Relaxed structures from a DFT study of the aqueous equilibrium [Cu(H2O)4]⁺ + C4H13N3 ⇌ [Cu(C4H13N3)(H2O)]⁺ + 3 H2O; ligand, in any protonation state: diethylenetriamine

They can include metastable forms and fragments. Learned potentials proposed many of the starting structures.

A dissolved species (4 C, 1 Cu, 13 H and 3 N atoms, charge +1, singlet), relaxed in B3LYP-D4 in a continuum of water:
21
pbc="F F F"
Cu -0.457 -0.465 1.352
N -0.317 1.438 1.857
C 0.528 2.132 0.844
C 0.316 1.547 -0.556
N 0.665 0.129 -0.559
C 0.003 -0.801 -1.47
C -0.05 -2.197 -0.841
N -0.801 -2.186 0.447
H 0.057 1.6 2.795
H -1.256 1.848 1.862
H 0.317 3.214 0.837
H 1.579 1.997 1.139
H -0.745 1.644 -0.839
H 0.9 2.142 -1.283
H 1.677 -0.003 -0.568
H -1.023 -0.44 -1.651
H 0.498 -0.874 -2.456
H -0.501 -2.912 -1.548
H 0.974 -2.538 -0.626
H -1.805 -2.266 0.262
H -0.558 -3.01 1.001

A dissolved species (4 C, 1 Cu, 15 H, 3 N and 1 O atoms, charge +1, singlet), relaxed in B3LYP-D4 in a continuum of water:
24
pbc="F F F"
Cu 0.314 1.485 -1.102
N 1.498 -1.793 -1.277
C 0.347 -2.322 -0.491
C 0.015 -1.471 0.724
N -0.617 -0.199 0.38
C -0.892 0.648 1.542
C -1.387 2.024 1.114
N -0.379 2.707 0.265
H 1.779 -2.472 -1.992
H 1.294 -0.843 -1.803
H 0.606 -3.337 -0.161
H -0.513 -2.392 -1.173
H -0.629 -2.082 1.386
H 0.938 -1.261 1.291
H -1.496 -0.391 -0.107
H -1.637 0.197 2.225
H 0.044 0.757 2.115
H -2.312 1.924 0.525
H -1.621 2.626 2.007
H 0.397 3.031 0.85
H -0.785 3.553 -0.143
O 0.979 0.437 -2.528
H 2.316 -1.65 -0.672
H 1.743 0.825 -2.977

A dissolved species (4 C, 1 Cu, 15 H, 3 N and 1 O atoms, charge +1, singlet), relaxed in B3LYP-D4 in a continuum of water:
24
pbc="F F F"
Cu -1.1 0.225 0.52
N -0.134 -0.769 2.033
C 1.323 -0.585 1.823
C 1.671 -0.621 0.336
N 0.997 0.471 -0.373
C 0.779 0.3 -1.812
C -0.436 -0.58 -2.117
N -1.649 -0.083 -1.427
H -0.363 -1.764 1.991
H -0.392 -0.466 2.974
H 1.603 0.395 2.24
H 1.906 -1.353 2.359
H 2.77 -0.583 0.217
H 1.336 -1.58 -0.09
H 1.482 1.349 -0.195
H 1.66 -0.13 -2.327
H 0.612 1.301 -2.24
H -0.258 -1.61 -1.772
H -0.577 -0.62 -3.211
H -2.413 -0.75 -1.551
H -1.965 0.787 -1.863
O -1.935 2.159 1.32
H -2.774 2.404 0.899
H -2.145 2.102 2.266

A dissolved species (4 C, 1 Cu, 17 H, 3 N and 2 O atoms, charge +1, singlet), relaxed in B3LYP-D4 in a continuum of water:
27
pbc="F F F"
Cu -1.305 0.681 0.494
N -0.714 1.1 2.359
C 0.524 0.328 2.624
C 1.457 0.375 1.42
N 0.801 -0.168 0.223
C 1.616 -0.034 -0.989
C 0.971 -0.647 -2.227
N -0.097 0.189 -2.807
H -1.421 0.882 3.064
H -0.524 2.1 2.456
H 1.051 0.709 3.513
H 0.234 -0.714 2.83
H 2.39 -0.169 1.663
H 1.738 1.42 1.21
H 0.626 -1.164 0.378
H 2.604 -0.513 -0.847
H 1.809 1.038 -1.162
H 0.541 -1.63 -1.972
H 1.769 -0.83 -2.968
H -0.46 -0.259 -3.651
H 0.299 1.081 -3.119
O -2.188 -1.675 0.935
O -2.148 0.839 -1.305
H -3.121 -1.587 1.184
H -2.216 -2.098 0.063
H -2.868 0.204 -1.441
H -1.366 0.541 -1.928

A dissolved species with 12 outer waters (4 C, 1 Cu, 39 H, 3 N and 13 O atoms, charge +1, singlet), relaxed in B3LYP-D4 in a continuum of water:
60
pbc="F F F"
Cu 0.528 -0.129 -0.196
N 1.658 -1.105 1.196
C 3.058 -0.661 0.996
C 3.367 -0.477 -0.49
N 2.489 0.547 -1.064
C 2.266 0.505 -2.51
C 1.221 -0.542 -2.908
N -0.036 -0.36 -2.149
H 1.599 -2.121 1.073
H 1.366 -0.923 2.156
H 3.19 0.301 1.515
H 3.773 -1.377 1.437
H 4.438 -0.229 -0.615
H 3.195 -1.43 -1.015
H 2.81 1.475 -0.784
H 3.195 0.309 -3.079
H 1.906 1.501 -2.815
H 1.596 -1.554 -2.691
H 1.055 -0.48 -3.997
H -0.673 -1.137 -2.331
H -0.523 0.478 -2.475
O -0.589 1.513 0.717
H -1.503 1.549 0.336
H -0.708 1.343 1.681
O -3.064 1.808 -0.374
H -2.896 2.749 -0.619
H -3.161 1.315 -1.226
O -0.087 -1.475 4.262
H -0.281 -2.217 3.628
H 0.874 -1.482 4.379
O -3.46 0.16 1.869
H -3.442 0.814 1.138
H -2.724 0.437 2.46
O 0.443 3.497 -0.81
H 0.568 3.041 -1.657
H 0.144 2.785 -0.189
O -3.377 0.384 -2.696
H -3.163 -0.559 -2.483
H -2.732 0.641 -3.373
O 1.479 -4.173 0.981
H 2.134 -4.737 1.421
H 1.26 -4.643 0.161
O -2.231 4.393 -0.949
H -2.439 4.728 -1.834
H -1.268 4.188 -0.972
O -0.769 -3.437 2.508
H -1.292 -2.916 1.855
H 0.014 -3.745 2
O 3.16 3.561 -0.087
H 2.2 3.606 -0.3
H 3.191 3.439 0.873
O -2.053 -1.833 0.637
H -2.613 -1.144 1.086
H -1.23 -1.352 0.403
O -2.766 -2.182 -1.984
H -3.492 -2.816 -2.081
H -2.591 -2.125 -1.012
O -1.141 0.827 3.302
H -0.718 0.004 3.667
H -1.158 1.466 4.029

A dissolved species with 12 outer waters (4 C, 1 Cu, 37 H, 3 N and 12 O atoms, charge +1, singlet), relaxed in B3LYP-D4 in a continuum of water:
57
pbc="F F F"
Cu -0.507 1.185 -0.122
N -1.024 2.92 0.603
C -0.135 3.995 0.072
C 0.404 3.658 -1.319
N 1.319 2.505 -1.273
C 1.335 1.568 -2.41
C 1.372 0.11 -1.945
N 0.125 -0.274 -1.234
H -1.012 2.928 1.626
H -1.992 3.115 0.337
H -0.679 4.951 0.037
H 0.705 4.115 0.771
H -0.438 3.416 -1.986
H 0.894 4.556 -1.734
H 2.267 2.842 -1.106
H 0.431 1.727 -3.02
H 2.201 1.75 -3.068
H 1.531 -0.547 -2.816
H 2.219 -0.037 -1.259
H -0.604 -0.489 -1.928
H 0.276 -1.146 -0.717
O -1.401 -0.385 2.631
H -1.354 0.442 3.182
H -1.862 -0.119 1.82
O 1.292 -0.88 2.056
H 1.226 -1.578 1.373
H 0.351 -0.687 2.274
O -1.986 -1.241 -3.212
H -1.871 -2.062 -2.674
H -2.864 -0.909 -2.975
O 1.243 2.968 3.357
H 1.152 3.881 3.046
H 1.639 2.476 2.593
O 4.719 1.067 -0.025
H 3.882 1.208 0.476
H 4.447 0.557 -0.803
O -1.525 -3.439 -1.641
H -0.74 -3.297 -1.064
H -1.362 -4.283 -2.126
O -3.39 -3.697 0.357
H -2.793 -3.6 -0.426
H -4.057 -3.001 0.256
O -1.136 1.867 4.099
H -1.83 2.525 3.942
H -0.291 2.305 3.817
O 0.487 -2.98 0.268
H -0.158 -3.146 1.009
H 1.111 -3.722 0.292
O -1.391 -3.2 2.21
H -1.449 -2.266 2.494
H -2.181 -3.346 1.636
O 2.311 1.502 1.303
H 1.956 0.6 1.529
H 1.833 1.773 0.485
O -1.189 -5.793 -3.041
H -1.135 -6.565 -2.456
H -0.373 -5.829 -3.565

A dissolved species with 12 outer waters (4 C, 1 Cu, 41 H, 3 N and 14 O atoms, charge +1, singlet), relaxed in B3LYP-D4 in a continuum of water:
63
pbc="F F F"
Cu 0.217 -0.197 0.392
N 0.645 -0.24 2.324
C 1.848 -1.083 2.518
C 2.848 -0.873 1.384
N 2.225 -1.167 0.088
C 3.084 -0.868 -1.061
C 2.51 -1.374 -2.38
N 1.388 -0.564 -2.895
H -0.141 -0.596 2.871
H 0.82 0.708 2.664
H 2.334 -0.87 3.484
H 1.523 -2.134 2.533
H 3.74 -1.502 1.567
H 3.191 0.175 1.377
H 1.982 -2.162 0.066
H 4.082 -1.333 -0.933
H 3.248 0.222 -1.111
H 2.158 -2.409 -2.251
H 3.33 -1.404 -3.118
H 1.005 -1.015 -3.729
H 1.745 0.345 -3.211
O -1.551 -3.028 1.169
O -0.586 0.118 -1.373
H -1.726 -2.367 1.873
H -1.969 -2.649 0.37
H -1.366 -0.472 -1.482
H 0.196 -0.232 -2.017
O -1.794 4.349 -1.575
H -2.366 4.423 -2.354
H -2.178 3.614 -1.042
O -2.739 -1.619 -1.066
H -3.416 -1.922 -1.69
H -3.219 -1.057 -0.406
O 1.59 2.91 0.64
H 2.093 2.094 0.782
H 1.233 2.837 -0.281
O 0.442 2.753 -1.853
H -0.01 1.888 -1.784
H -0.292 3.413 -1.859
O -0.574 -3.398 -2.229
H -1.233 -2.784 -1.863
H -0.021 -3.635 -1.453
O -0.753 3.027 2.015
H -0.895 3.966 2.21
H 0.14 2.98 1.583
O 0.811 -3.932 0.174
H 0.008 -3.616 0.66
H 0.898 -4.869 0.405
O -1.621 1.478 4.204
H -1.27 1.989 3.444
H -1.873 0.612 3.822
O -2.375 2.124 0.006
H -1.819 2.45 0.76
H -1.776 1.536 -0.492
O -3.774 -0.016 0.89
H -4.727 0.143 0.969
H -3.368 0.85 0.623
O 2.463 2.337 -3.664
H 2.175 2.581 -4.556
H 1.709 2.581 -3.078
O -2.353 -1.021 3.005
H -2.956 -1.445 3.635
H -2.938 -0.647 2.299
